Relaxed surfaces of NdOF (R-3m)

Miller indices refer to the conventional cell with roughly a = 4.0 Å, c = 19.7 Å. A slab's termination, or an adsorbate's site, needn't be the most stable one. Unless it was free, the lattice is the bulk crystal's, which may come from another functional.

A (0001) slab (4 F, 4 Nd and 4 O atoms), relaxed in r2SCAN+rVV10:
12
Lattice="3.9554 0 0 -1.9777 3.4255 0 0 0 27.2024" pbc="T T F"
F 0 0 7.786
Nd 1.978 1.142 8.849
O 0 2.284 9.461
O 1.978 1.142 11.193
Nd 0 2.284 11.802
F 0 0 12.877
F 0 2.284 14.325
Nd 0 0 15.4
O 1.978 1.142 16.01
O 0 0 17.742
Nd 1.978 1.142 18.353
F 0 2.284 19.417
